Relaxed structures from a DFT study of cyclo[C(CH2CH3)(SiH2)CHCHCHCH] adsorbed on Si-terminated NiSi2(111)

They can include metastable forms and reference structures, such as a clean host or a free molecule. Learned potentials proposed many of the starting structures, and made any amorphous part.

A slab (C7H11Ni36Si73), relaxed in rev-vdW-DF2 with the first 54 atoms held:
127
Lattice="11.5344 0 0 -5.7672 9.9891 0 0 0 30" pbc="T T F"
Si 0 2.22 6
Si 3.845 2.22 6
Si 7.69 2.22 6
Si -1.922 5.55 6
Si 1.922 5.55 6
Si 5.767 5.55 6
Si -3.845 8.879 6
Si 0 8.879 6
Si 3.845 8.879 6
Ni 1.922 1.11 6.785
Ni 5.767 1.11 6.785
Ni 9.612 1.11 6.785
Ni 0 4.44 6.785
Ni 3.845 4.44 6.785
Ni 7.69 4.44 6.785
Ni -1.922 7.769 6.785
Ni 1.922 7.769 6.785
Ni 5.767 7.769 6.785
Si 0 0 7.57
Si 3.845 0 7.57
Si 7.69 0 7.57
Si -1.922 3.33 7.57
Si 1.922 3.33 7.57
Si 5.767 3.33 7.57
Si -3.845 6.659 7.57
Si 0 6.659 7.57
Si 3.845 6.659 7.57
Si 1.922 1.11 9.139
Si 5.767 1.11 9.139
Si 9.612 1.11 9.139
Si 0 4.44 9.139
Si 3.845 4.44 9.139
Si 7.69 4.44 9.139
Si -1.922 7.769 9.139
Si 1.922 7.769 9.139
Si 5.767 7.769 9.139
Ni 0 0 9.924
Ni 3.845 0 9.924
Ni 7.69 0 9.924
Ni -1.922 3.33 9.924
Ni 1.922 3.33 9.924
Ni 5.767 3.33 9.924
Ni -3.845 6.659 9.924
Ni 0 6.659 9.924
Ni 3.845 6.659 9.924
Si 0 2.22 10.709
Si 3.845 2.22 10.709
Si 7.69 2.22 10.709
Si -1.922 5.55 10.709
Si 1.922 5.55 10.709
Si 5.767 5.55 10.709
Si -3.845 8.879 10.709
Si 0 8.879 10.709
Si 3.845 8.879 10.709
Si -1.899 3.309 12.278
Si 1.962 3.309 12.28
Si 5.798 3.309 12.268
Si -3.827 6.635 12.275
Si 0.032 6.643 12.284
Si 3.89 6.635 12.275
Si -5.737 9.963 12.277
Si -1.892 9.971 12.281
Si 1.954 9.971 12.281
Ni -1.915 5.53 13.042
Ni 1.983 5.531 13.043
Ni 0.033 2.187 13.054
Ni 3.888 2.209 13.053
Ni 7.715 2.208 13.055
Ni 5.801 5.507 13.088
Ni -3.82 8.852 13.059
Ni 0.032 8.866 13.053
Ni 3.886 8.851 13.059
Si 0.035 4.43 13.743
Si 1.97 1.091 13.813
Si 9.636 1.089 13.814
Si -1.886 7.745 13.849
Si 5.803 1.094 13.864
Si 3.877 4.407 13.906
Si 7.729 4.408 13.903
Si 1.955 7.744 13.853
Si 5.802 7.729 13.85
Si -3.791 8.839 15.449
Si 0.054 8.854 15.435
Si 0.056 2.199 15.46
Si 3.908 2.189 15.466
Si 7.736 2.189 15.468
Si -1.891 5.508 15.458
Si 1.999 5.508 15.46
Si 5.818 5.473 15.481
Si 3.896 8.838 15.451
Ni 0.055 4.441 15.964
Ni 1.998 1.086 16.083
Ni 9.647 1.084 16.084
Ni 5.821 7.696 16.144
Ni 5.822 1.069 16.169
Ni 3.873 4.376 16.239
Ni 7.765 4.378 16.232
Ni -1.876 7.742 16.153
Ni 1.984 7.742 16.159
Si 0.052 6.617 16.816
Si -5.715 9.961 16.788
Si 5.819 3.282 16.933
Si -3.785 6.617 16.906
Si 3.889 6.617 16.91
Si -1.888 9.971 16.898
Si 1.994 9.973 16.903
Si -1.74 3.276 17.012
Si 1.842 3.272 17.029
C -1.185 3.341 18.942
Si 0.09 0.569 19.018
C 1.249 3.332 18.955
C -0.644 4.706 19.222
C 0.712 4.702 19.222
H 1.346 5.582 19.349
C 0.021 2.448 19.386
H -1.274 5.589 19.352
H 2.16 3.088 19.528
H 9.417 3.105 19.478
H 1.37 0.077 19.628
H 4.718 9.889 19.726
C 0.062 2.423 20.975
H 9.714 1.33 21.294
H 0.79 1.652 21.285
H 0.479 3.383 21.317
H 9.617 3.073 21.637
C 10.268 2.189 21.696
H -1.08 1.995 22.762

A slab (C7H11Ni36Si73), relaxed in rev-vdW-DF2 with the first 54 atoms held:
127
Lattice="11.5344 0 0 -5.7672 9.9891 0 0 0 30" pbc="T T F"
Si 0 2.22 6
Si 3.845 2.22 6
Si 7.69 2.22 6
Si -1.922 5.55 6
Si 1.922 5.55 6
Si 5.767 5.55 6
Si -3.845 8.879 6
Si 0 8.879 6
Si 3.845 8.879 6
Ni 1.922 1.11 6.785
Ni 5.767 1.11 6.785
Ni 9.612 1.11 6.785
Ni 0 4.44 6.785
Ni 3.845 4.44 6.785
Ni 7.69 4.44 6.785
Ni -1.922 7.769 6.785
Ni 1.922 7.769 6.785
Ni 5.767 7.769 6.785
Si 0 0 7.57
Si 3.845 0 7.57
Si 7.69 0 7.57
Si -1.922 3.33 7.57
Si 1.922 3.33 7.57
Si 5.767 3.33 7.57
Si -3.845 6.659 7.57
Si 0 6.659 7.57
Si 3.845 6.659 7.57
Si 1.922 1.11 9.139
Si 5.767 1.11 9.139
Si 9.612 1.11 9.139
Si 0 4.44 9.139
Si 3.845 4.44 9.139
Si 7.69 4.44 9.139
Si -1.922 7.769 9.139
Si 1.922 7.769 9.139
Si 5.767 7.769 9.139
Ni 0 0 9.924
Ni 3.845 0 9.924
Ni 7.69 0 9.924
Ni -1.922 3.33 9.924
Ni 1.922 3.33 9.924
Ni 5.767 3.33 9.924
Ni -3.845 6.659 9.924
Ni 0 6.659 9.924
Ni 3.845 6.659 9.924
Si 0 2.22 10.709
Si 3.845 2.22 10.709
Si 7.69 2.22 10.709
Si -1.922 5.55 10.709
Si 1.922 5.55 10.709
Si 5.767 5.55 10.709
Si -3.845 8.879 10.709
Si 0 8.879 10.709
Si 3.845 8.879 10.709
Si -1.903 3.305 12.275
Si 1.955 3.312 12.284
Si 5.813 3.305 12.275
Si -3.814 6.633 12.277
Si 0.03 6.643 12.281
Si 3.877 6.642 12.281
Si -5.743 9.968 12.279
Si -1.883 9.968 12.281
Si 1.954 9.969 12.268
Ni 0.009 2.2 13.043
Ni 3.906 2.2 13.044
Ni 7.725 2.178 13.088
Ni -1.897 5.523 13.059
Ni 1.955 5.537 13.051
Ni 5.808 5.522 13.059
Ni -3.812 8.846 13.054
Ni 0.043 8.869 13.053
Ni 3.87 8.868 13.054
Si 1.958 1.099 13.746
Si 0.038 4.414 13.848
Si 7.725 4.401 13.85
Si 5.79 7.749 13.815
Si -1.875 7.751 13.814
Si 5.801 1.079 13.905
Si 9.653 1.078 13.906
Si 3.878 4.414 13.852
Si 1.958 7.754 13.863
Si -1.865 5.51 15.448
Si 1.978 5.526 15.432
Si 5.819 5.51 15.45
Si 7.744 2.146 15.481
Si 0.034 2.175 15.46
Si 3.922 2.175 15.461
Si 0.064 8.85 15.465
Si -3.789 8.858 15.462
Si 3.891 8.851 15.467
Ni 1.978 1.106 15.968
Ni 7.745 4.369 16.144
Ni -1.844 7.745 16.084
Ni 5.8 7.745 16.084
Ni 5.801 1.049 16.237
Ni 9.689 1.05 16.237
Ni 0.049 4.412 16.152
Ni 3.907 4.412 16.156
Ni 1.977 7.729 16.168
Si 1.975 3.287 16.81
Si -3.789 6.634 16.781
Si -1.862 3.289 16.907
Si 5.813 3.29 16.91
Si 0.036 6.641 16.899
Si 3.915 6.643 16.901
Si 1.975 9.941 16.933
Si -5.588 9.931 17.03
Si -1.992 9.929 17.031
C 0.756 0.026 18.968
C 3.193 0.022 18.967
Si -3.8 7.244 19.005
C 1.299 1.396 19.193
C 2.654 1.394 19.192
H 0.668 2.281 19.303
H 3.288 2.277 19.3
C -3.795 9.129 19.399
H -1.659 9.78 19.539
H 5.606 9.787 19.539
H -2.588 6.66 19.672
H 6.516 6.669 19.666
C -3.795 8.997 20.977
H -4.679 8.393 21.248
H -2.916 8.386 21.248
H 1.092 0.88 21.728
H 2.866 0.874 21.725
C 1.977 0.247 21.877
H -3.789 9.898 22.925

A slab (C7H11Ni36Si73), relaxed in rev-vdW-DF2 with the first 54 atoms held:
127
Lattice="11.5344 0 0 -5.7672 9.9891 0 0 0 30" pbc="T T F"
Si 0 2.22 6
Si 3.845 2.22 6
Si 7.69 2.22 6
Si -1.922 5.55 6
Si 1.922 5.55 6
Si 5.767 5.55 6
Si -3.845 8.879 6
Si 0 8.879 6
Si 3.845 8.879 6
Ni 1.922 1.11 6.785
Ni 5.767 1.11 6.785
Ni 9.612 1.11 6.785
Ni 0 4.44 6.785
Ni 3.845 4.44 6.785
Ni 7.69 4.44 6.785
Ni -1.922 7.769 6.785
Ni 1.922 7.769 6.785
Ni 5.767 7.769 6.785
Si 0 0 7.57
Si 3.845 0 7.57
Si 7.69 0 7.57
Si -1.922 3.33 7.57
Si 1.922 3.33 7.57
Si 5.767 3.33 7.57
Si -3.845 6.659 7.57
Si 0 6.659 7.57
Si 3.845 6.659 7.57
Si 1.922 1.11 9.139
Si 5.767 1.11 9.139
Si 9.612 1.11 9.139
Si 0 4.44 9.139
Si 3.845 4.44 9.139
Si 7.69 4.44 9.139
Si -1.922 7.769 9.139
Si 1.922 7.769 9.139
Si 5.767 7.769 9.139
Ni 0 0 9.924
Ni 3.845 0 9.924
Ni 7.69 0 9.924
Ni -1.922 3.33 9.924
Ni 1.922 3.33 9.924
Ni 5.767 3.33 9.924
Ni -3.845 6.659 9.924
Ni 0 6.659 9.924
Ni 3.845 6.659 9.924
Si 0 2.22 10.709
Si 3.845 2.22 10.709
Si 7.69 2.22 10.709
Si -1.922 5.55 10.709
Si 1.922 5.55 10.709
Si 5.767 5.55 10.709
Si -3.845 8.879 10.709
Si 0 8.879 10.709
Si 3.845 8.879 10.709
Si -1.889 3.309 12.267
Si 1.956 3.317 12.277
Si 5.798 3.317 12.277
Si -3.818 6.641 12.28
Si 0.037 6.641 12.28
Si 3.875 6.642 12.275
Si -5.744 9.965 12.275
Si -1.89 9.973 12.283
Si 1.964 9.966 12.274
Ni 0.027 2.197 13.042
Ni 7.734 2.199 13.038
Ni 3.88 2.207 13.057
Ni -1.889 5.514 13.058
Ni 1.957 5.535 13.06
Ni 5.799 5.534 13.059
Ni -3.826 8.865 13.062
Ni 0.052 8.865 13.062
Ni 3.878 8.854 13.091
Si -1.886 7.746 13.733
Si 1.951 1.098 13.822
Si 5.815 1.098 13.818
Si 0.045 4.415 13.836
Si 7.718 4.415 13.833
Si 9.649 1.089 13.862
Si 3.881 4.434 13.859
Si 1.961 7.736 13.895
Si 5.802 7.737 13.89
Si 0.055 2.185 15.416
Si 3.9 2.22 15.444
Si 7.75 2.191 15.412
Si -1.862 5.52 15.469
Si 1.978 5.521 15.47
Si 5.822 5.52 15.468
Si -3.804 8.844 15.47
Si 3.897 8.823 15.485
Si 0.073 8.852 15.469
Ni -1.861 7.742 15.968
Ni 1.965 1.097 16.109
Ni 5.84 1.107 16.099
Ni 0.064 4.404 16.122
Ni 7.741 4.41 16.117
Ni 9.669 1.066 16.169
Ni 3.9 4.42 16.169
Ni 1.955 7.718 16.22
Ni 5.839 7.719 16.211
Si -1.868 3.304 16.825
Si -1.867 9.96 16.769
Si 1.964 3.3 16.89
Si 5.835 3.306 16.887
Si 3.899 6.627 16.93
Si -5.695 9.959 16.907
Si 1.962 9.964 16.899
Si -3.683 6.64 16.992
Si -0.053 6.629 17.013
C -3.108 6.591 18.915
C -0.671 6.56 18.931
Si -1.692 9.306 18.99
C -2.586 5.209 19.169
C -1.232 5.19 19.168
H -0.613 4.307 19.32
H 8.305 4.342 19.315
C -1.886 7.447 19.378
H -0.297 9.627 19.439
H 0.234 6.776 19.524
H 7.503 6.827 19.465
H 3.128 0.111 19.836
C -1.846 7.465 20.959
H -1.48 6.485 21.305
H -1.081 8.197 21.273
H -3.672 8.653 21.252
H -3.86 6.921 21.615
C -3.165 7.771 21.67
H -2.978 7.971 22.735

A slab (C7H11Ni36Si73), relaxed in rev-vdW-DF2 with the first 54 atoms held:
127
Lattice="11.5344 0 0 -5.7672 9.9891 0 0 0 30" pbc="T T F"
Si 0 2.22 6
Si 3.845 2.22 6
Si 7.69 2.22 6
Si -1.922 5.55 6
Si 1.922 5.55 6
Si 5.767 5.55 6
Si -3.845 8.879 6
Si 0 8.879 6
Si 3.845 8.879 6
Ni 1.922 1.11 6.785
Ni 5.767 1.11 6.785
Ni 9.612 1.11 6.785
Ni 0 4.44 6.785
Ni 3.845 4.44 6.785
Ni 7.69 4.44 6.785
Ni -1.922 7.769 6.785
Ni 1.922 7.769 6.785
Ni 5.767 7.769 6.785
Si 0 0 7.57
Si 3.845 0 7.57
Si 7.69 0 7.57
Si -1.922 3.33 7.57
Si 1.922 3.33 7.57
Si 5.767 3.33 7.57
Si -3.845 6.659 7.57
Si 0 6.659 7.57
Si 3.845 6.659 7.57
Si 1.922 1.11 9.139
Si 5.767 1.11 9.139
Si 9.612 1.11 9.139
Si 0 4.44 9.139
Si 3.845 4.44 9.139
Si 7.69 4.44 9.139
Si -1.922 7.769 9.139
Si 1.922 7.769 9.139
Si 5.767 7.769 9.139
Ni 0 0 9.924
Ni 3.845 0 9.924
Ni 7.69 0 9.924
Ni -1.922 3.33 9.924
Ni 1.922 3.33 9.924
Ni 5.767 3.33 9.924
Ni -3.845 6.659 9.924
Ni 0 6.659 9.924
Ni 3.845 6.659 9.924
Si 0 2.22 10.709
Si 3.845 2.22 10.709
Si 7.69 2.22 10.709
Si -1.922 5.55 10.709
Si 1.922 5.55 10.709
Si 5.767 5.55 10.709
Si -3.845 8.879 10.709
Si 0 8.879 10.709
Si 3.845 8.879 10.709
Si -1.903 3.325 12.282
Si 1.947 3.313 12.275
Si 5.807 3.304 12.276
Si -3.788 6.623 12.271
Si 0.039 6.655 12.281
Si 3.88 6.653 12.277
Si -1.883 9.943 12.276
Si -5.742 9.97 12.273
Si 1.949 9.979 12.286
Ni 0.015 2.218 13.032
Ni 3.892 2.17 13.045
Ni 5.821 5.533 13.044
Ni -3.812 8.821 13.031
Ni 7.707 2.206 13.085
Ni -1.853 5.543 13.099
Ni 1.954 5.534 13.056
Ni 0.036 8.866 13.092
Ni 3.875 8.868 13.052
Si 1.935 1.068 13.728
Si 3.887 4.413 13.711
Si 5.793 7.747 13.84
Si 5.818 1.077 13.913
Si 9.644 1.101 13.852
Si 0.058 4.41 13.916
Si 7.751 4.43 13.851
Si 1.961 7.747 13.864
Si -1.88 7.76 13.912
Si 3.875 2.13 15.395
Si 0.017 2.207 15.436
Si 5.836 5.548 15.424
Si -3.828 8.79 15.417
Si 3.897 8.88 15.437
Si 7.726 2.208 15.494
Si -1.803 5.546 15.498
Si 1.996 5.523 15.466
Si 0.066 8.872 15.516
Ni 1.879 1.017 15.95
Ni 3.913 4.363 15.94
Ni 7.791 4.457 16.14
Ni 9.64 1.109 16.157
Ni 1.997 7.734 16.158
Ni 5.783 7.725 16.152
Ni -1.861 7.791 16.242
Ni 5.793 1.103 16.273
Ni 0.137 4.388 16.252
Si 5.819 3.391 16.815
Si 3.739 0.073 16.942
Si -1.838 3.318 16.931
Si 3.905 6.547 16.885
Si -3.806 6.66 16.922
Si 2.013 9.932 16.921
Si -5.729 9.959 16.882
Si 2.147 3.121 16.956
Si 0.072 6.635 16.955
C 5.289 1.521 18.389
C 3.818 1.145 18.556
C 3.027 2.504 18.645
C 5.42 3.029 18.636
H 5.989 0.886 18.941
Si 3.641 5.37 18.956
C 4.077 3.499 19.243
H 2.172 5.527 19.223
H 2.176 2.381 19.334
H 6.286 3.287 19.267
H 3.64 0.547 19.466
H 4.384 6.146 20.008
C 4.193 3.294 20.788
H 4.495 2.245 20.965
H 5.03 3.916 21.149
H 2.08 3.003 21.31
C 2.949 3.603 21.621
H 2.66 4.662 21.556
H 3.139 3.377 22.68
